Relaxed surfaces of CuTi2S4 (Fd-3m)

Miller indices refer to the conventional cell with roughly a = 10.0 Å. A slab's termination, or an adsorbate's site, needn't be the most stable one. Unless it was free, the lattice is the bulk crystal's, which may come from another functional.

A (100) slab (12 Cu, 48 S and 24 Ti atoms, net moment 8.2 μB), relaxed in r2SCAN with the first 30 atoms held:
84
Lattice="7.0586 0 0 0 14.1172 0 0 0 29.6736" pbc="T T F"
Cu 3.529 1.765 12.341
Cu 3.529 8.823 12.341
S 0 3.596 13.542
S 0 6.992 13.542
S 0 10.654 13.542
S 0 14.051 13.542
S 3.529 3.596 13.636
Ti 1.765 5.294 13.589
Ti 5.294 5.294 13.589
S 3.529 6.992 13.636
S 3.529 10.654 13.636
Ti 1.765 12.353 13.589
Ti 5.294 12.353 13.589
S 3.529 14.051 13.636
Cu 0 1.765 14.837
Cu 0 8.823 14.837
S 1.831 5.294 16.038
S 5.227 5.294 16.038
S 1.831 12.353 16.038
S 5.227 12.353 16.038
Ti 3.529 0 16.085
S 1.831 1.765 16.132
S 5.227 1.765 16.132
Ti 3.529 3.529 16.085
Ti 3.529 7.059 16.085
S 1.831 8.823 16.132
S 5.227 8.823 16.132
Ti 3.529 10.588 16.085
Cu 0 5.294 17.332
Cu 0 12.353 17.332
S 3.529 3.428 8.37
S 3.529 7.157 8.372
S 3.529 0.206 8.47
S 0 0.296 8.484
S 0 10.291 8.486
S 3.529 10.378 8.47
S 0 3.43 8.648
S 0 7.156 8.648
Ti 1.85 1.851 8.899
Ti 5.209 1.851 8.899
Ti 1.848 8.734 8.9
Ti 5.21 8.734 8.9
Cu 0 12.352 9.043
Cu 3.529 12.35 9.594
Cu 3.529 5.293 9.651
Ti 0 3.679 11.096
S 1.763 5.292 11.116
S 5.295 5.292 11.116
Ti 0 6.904 11.1
Ti 0 10.656 11.133
S 1.74 12.352 11.068
S 5.319 12.352 11.068
Ti 0 14.051 11.13
S 1.66 1.783 11.167
S 5.399 1.783 11.167
S 1.659 8.803 11.167
S 5.399 8.803 11.167
S 0 0.127 18.495
S 0 3.405 18.489
S 0 7.149 18.529
S 0 10.492 18.517
S 3.529 0.004 18.57
Ti 1.922 1.769 18.563
Ti 5.137 1.769 18.563
S 3.529 3.535 18.564
S 3.529 7.074 18.568
Ti 1.855 8.812 18.554
Ti 5.203 8.812 18.554
S 3.529 10.589 18.595
Cu 3.529 5.299 20.034
Cu 3.529 12.369 20.074
Cu 3.529 9.366 20.633
Ti 0 3.522 20.747
Ti 0 0.037 20.756
Ti 0 6.884 20.803
Ti 0 10.782 20.784
S 1.645 1.78 21.032
S 5.414 1.78 21.032
S 1.614 5.269 21.243
S 5.445 5.269 21.243
S 1.508 8.854 21.166
S 5.551 8.854 21.166
S 1.61 12.412 21.272
S 5.448 12.412 21.272

A (100) slab (6 Cu, 24 S and 12 Ti atoms, net moment 4.4 μB), relaxed in r2SCAN with the first 14 atoms held:
42
Lattice="7.0586 0 0 0 7.0586 0 0 0 28.4728" pbc="T T F"
Cu 5.294 3.529 12.341
S 0.066 0 13.542
S 3.463 0 13.542
Ti 1.765 1.765 13.589
S 0.066 3.529 13.636
S 3.463 3.529 13.636
Ti 1.765 5.294 13.589
Cu 5.294 0 14.837
S 1.765 1.831 16.038
S 1.765 5.227 16.038
S 5.294 1.831 16.132
Ti 0 3.529 16.085
Ti 3.529 3.529 16.085
S 5.294 5.227 16.132
S 3.64 3.529 8.374
S 6.948 3.529 8.374
S 3.81 0 8.495
S 6.778 0 8.495
Ti 5.294 1.937 8.87
Ti 5.294 5.122 8.87
Cu 1.765 0 9.067
Cu 1.765 3.529 9.642
Ti 0.055 0 11.125
Ti 3.475 0 11.125
S 1.765 1.738 11.081
S 1.765 5.321 11.081
S 5.294 1.675 11.156
S 5.294 5.384 11.156
Cu 1.765 0 17.283
S 3.642 0 18.483
S 6.945 0 18.483
Ti 5.294 1.908 18.581
S 3.536 3.529 18.564
S 7.052 3.529 18.564
Ti 5.294 5.15 18.581
Cu 1.765 3.529 20.056
Ti 0.044 0 20.748
Ti 3.486 0 20.748
S 5.294 1.625 21.015
S 5.294 5.433 21.015
S 1.765 1.593 21.224
S 1.765 5.466 21.224

A (311) slab (8 Cu, 32 S and 16 Ti atoms, net moment 6.7 μB), relaxed in r2SCAN with the first 19 atoms held:
56
Lattice="7.0586 0 0 -3.5293 11.7054 0 0 0 26.7392" pbc="T T F"
Cu 5.294 0.532 11.531
S -1.765 10.069 11.836
S 0.066 4.236 11.95
S 3.463 4.236 11.95
S 1.765 10.029 11.921
Ti 1.765 5.853 12.66
S 1.765 1.676 13.398
S 0.066 7.469 13.37
S 3.463 7.469 13.37
S 5.294 1.636 13.483
Cu -1.765 11.173 13.788
Ti 0 3.192 14.165
Ti 3.529 3.192 14.165
Ti 1.765 9.045 14.165
Cu -1.765 6.917 14.541
S 1.765 4.748 14.846
S 5.294 4.708 14.931
S 0.066 10.621 14.96
S 3.463 10.621 14.96
S 3.971 6.618 7.088
S 5.339 0.87 7.171
S 1.778 0.668 7.469
Cu 1.537 10.674 8.21
Ti 3.601 1.969 8.395
Ti 0.008 2.058 8.409
Ti -2.125 8.002 8.484
Cu 2.642 5.814 8.648
S 5.325 3.624 8.717
S 1.856 3.662 8.839
S -0.168 9.375 8.773
S 3.406 9.661 8.971
Ti -1.76 11.067 9.574
S 0.114 1.052 10.445
S 1.765 6.906 10.441
S 3.43 1.013 10.454
S -1.79 6.946 10.503
Cu 5.292 4.689 10.684
Ti 0.048 8.484 11.184
Ti 3.491 8.516 11.186
Ti 1.769 2.748 11.276
Ti 5.235 0.475 15.743
S -0.092 2.108 16.402
S 3.566 2.166 16.459
S -1.781 8.068 16.46
S 1.817 8.058 16.494
Cu 1.968 5.791 16.898
Ti 5.299 3.73 16.976
Ti 3.42 9.766 17.046
Cu 1.742 1.114 17.115
Ti -0.057 9.516 17.455
S 0.115 4.964 17.952
S 1.696 11.1 17.957
S 3.836 5.284 18.168
Ti -1.343 6.63 18.232
S -1.861 10.917 18.17
S -0.257 8.24 19.411

A (310) slab (14 Cu, 56 S and 28 Ti atoms, net moment 7.7 μB), relaxed in r2SCAN:
98
Lattice="9.9824 0 0 0 15.7835 0 0 0 25.8079" pbc="T T F"
S 2.944 3.166 7.346
S 6.955 3.539 7.31
S 9.648 13.407 7.784
S 5.255 6.151 7.951
S 5.303 13.448 8.138
S 0.004 5.582 8.239
Ti 4.79 3.902 8.308
Ti 7.656 5.481 8.509
Cu 8.169 2.22 8.572
Ti 7.643 13.726 8.586
S 2.398 8.041 8.826
S 2.624 15.704 8.83
S 7.762 7.864 8.954
S 7.378 0.16 9.086
Ti 0.139 7.784 9.333
Ti 4.911 15.543 9.256
Cu 5.591 8.093 9.405
Cu 1.062 14.096 9.425
Ti 2.555 2.184 9.508
Cu 3.706 6.327 9.613
S 0.13 10.164 9.55
S 4.841 10.21 9.629
S 0.089 2.288 9.725
S 4.958 2.138 9.852
Ti 2.423 10.128 10.021
Ti 4.959 12.534 10.442
Ti 0.202 4.531 10.51
S 2.601 4.593 10.485
S 2.513 12.513 10.48
S 7.496 12.691 10.621
S 7.611 4.791 10.666
Cu 8.922 11.032 11.237
S 0.047 14.989 11.333
Cu 6.219 3.179 11.366
S 9.967 6.916 11.421
S 5.025 7.082 11.434
S 5.083 14.816 11.402
Ti 7.448 7.175 11.455
Ti 7.637 15.06 11.469
S 2.478 1.604 12.006
Ti 5.113 9.484 11.992
Ti 0.052 1.494 12.138
S 7.598 1.57 12.126
S 7.528 9.468 12.097
S 2.624 9.55 12.216
Ti 2.495 3.837 12.824
S 0.099 3.87 12.835
S 4.973 11.796 12.768
Cu 3.74 0 12.904
Cu 1.323 7.892 12.904
S 4.973 3.988 13.04
S 0.099 11.913 12.973
Ti 2.495 11.946 12.984
S 2.624 6.233 13.592
S 7.528 6.316 13.711
S 7.598 14.213 13.682
Ti 0.052 14.289 13.67
Ti 5.113 6.3 13.816
S 2.478 14.179 13.802
Ti 7.637 0.724 14.339
S 5.083 0.968 14.406
Ti 7.448 8.608 14.353
S 5.025 8.702 14.374
S 9.967 8.868 14.387
Cu 6.219 12.604 14.442
S 0.047 0.795 14.475
Cu 8.922 4.752 14.571
S 7.611 10.992 15.142
S 7.496 3.093 15.187
S 2.513 3.271 15.328
S 2.601 11.191 15.323
Ti 0.202 11.252 15.298
Ti 4.959 3.25 15.365
Ti 2.423 5.656 15.787
S 4.958 13.645 15.956
S 0.089 13.495 16.082
S 4.841 5.573 16.179
Cu 3.706 9.456 16.195
S 0.13 5.62 16.258
Ti 2.555 13.599 16.3
Cu 1.062 1.688 16.383
Cu 5.591 7.691 16.403
Ti 0.139 7.999 16.475
Ti 4.911 0.24 16.552
S 7.378 15.623 16.722
S 7.762 7.919 16.854
S 2.624 0.08 16.978
S 2.398 7.743 16.982
Ti 7.643 2.058 17.222
Cu 8.169 13.564 17.236
Ti 7.656 10.303 17.299
Ti 4.79 11.882 17.5
S 0.004 10.202 17.569
S 5.303 2.335 17.67
S 5.255 9.633 17.857
S 9.648 2.376 18.024
S 6.955 12.245 18.498
S 2.944 12.617 18.462
